Relaxed surfaces of MgBe2N2 (P-3m1)

Miller indices refer to the conventional cell with roughly a = 3.0 Å, c = 5.1 Å. A slab's termination, or an adsorbate's site, needn't be the most stable one. Unless it was free, the lattice is the bulk crystal's, which may come from another functional.

A (10-11) slab (12 Be, 6 Mg and 12 N atoms), relaxed in r2SCAN:
30
Lattice="2.9394 0 0 1.4697 5.6641 0 0 0 27.0299" pbc="T T F"
Be 1.47 1.283 7.386
N 2.939 0.498 7.668
Mg 2.939 4.464 7.758
N 1.47 2.861 7.978
Be 2.939 2.124 8.528
Be 2.939 0.15 9.432
N 2.939 5.015 9.965
Mg 1.47 3.385 10.109
N 2.939 1.737 10.243
Be 1.47 0.933 10.775
Be 2.939 4.679 11.708
N 1.47 3.87 12.249
Mg 2.939 2.231 12.378
N 1.47 0.595 12.508
Be 1.47 5.451 13.049
Be 1.47 3.533 13.981
N 2.939 2.725 14.522
Mg 1.47 1.088 14.652
N 1.47 5.114 14.781
Be 2.939 4.304 15.322
Be 2.939 2.387 16.255
N 1.47 1.582 16.787
Mg 1.47 5.599 16.921
N 2.939 3.969 17.065
Be 1.47 3.17 17.598
Be 1.47 1.196 18.501
N 2.939 0.459 19.052
Mg 2.939 4.52 19.272
N 1.47 2.821 19.362
Be 2.939 2.037 19.644
